Relaxed point defects in Ag2SiMgSe4 (I-4)

Each is one defect in a periodic cell, named by the atoms that it adds and removes. Nearby atoms may have rearranged, and its site needn't be the most stable one. Unless it was free, the lattice is the bulk crystal's, which may come from another functional.

One Ag vacancy (Ag15Mg8Se32Si8), relaxed in r2SCAN+rVV10:
63
Lattice="-11.9249 0 0 0 -11.9249 0 17.8873 17.8873 11.1381" pbc="T T T"
Si -8.97 -2.984 0.013
Si -2.955 -2.979 0.013
Si -8.962 -8.944 0.055
Si -2.963 -8.943 0.055
Ag -0.089 -6.114 0.137
Ag 0.089 0.151 0.137
Se -7.617 -7.559 1.294
Se 1.674 -4.371 1.298
Se -4.251 -4.34 1.315
Se -7.674 -1.623 1.315
Se -1.674 -1.592 1.298
Se -4.308 1.597 1.294
Se -1.602 -7.824 1.476
Se 1.602 1.862 1.476
Mg -2.911 -6.024 2.735
Mg 2.911 0.062 2.735
Mg 2.919 -6.033 2.834
Ag -5.962 -2.981 2.785
Ag 0 -2.981 2.769
Mg -2.919 0.071 2.834
Ag -5.962 2.981 2.8
Se -1.12 1.379 4.093
Se 1.12 4.583 4.093
Se 4.604 -4.693 4.254
Se -1.385 -4.636 4.275
Se -4.604 -1.27 4.254
Se 1.385 -1.327 4.275
Se 4.573 1.307 4.272
Se -4.573 4.655 4.272
Ag -2.83 2.893 5.432
Ag 2.83 3.07 5.432
Si 0 0.018 5.514
Si 0 5.944 5.514
Si 5.96 0.027 5.556
Si 5.965 5.936 5.556
Ag 3.013 8.931 5.59
Ag 8.911 8.956 5.59
Se 7.289 1.401 6.813
Se 4.636 4.561 6.813
Se 1.317 1.341 6.856
Se 10.608 4.621 6.856
Se 1.292 7.294 6.851
Se 7.242 7.295 6.881
Se 4.683 10.592 6.881
Se 10.633 10.594 6.851
Mg 11.925 2.981 8.321
Ag 3.002 5.954 8.324
Ag 8.923 11.934 8.324
Mg 5.962 2.981 8.354
Ag 8.935 5.941 8.383
Mg 5.962 8.944 8.386
Mg 11.925 8.944 8.354
Ag 2.99 11.946 8.383
Se 13.573 4.261 9.826
Se 10.277 13.626 9.826
Se 7.543 4.307 9.894
Se 4.322 7.627 9.851
Se 10.275 7.652 9.856
Se 13.575 10.235 9.856
Se 7.603 10.26 9.851
Se 4.382 13.58 9.894
Ag 11.912 5.93 11.117
Ag 11.938 11.957 11.117
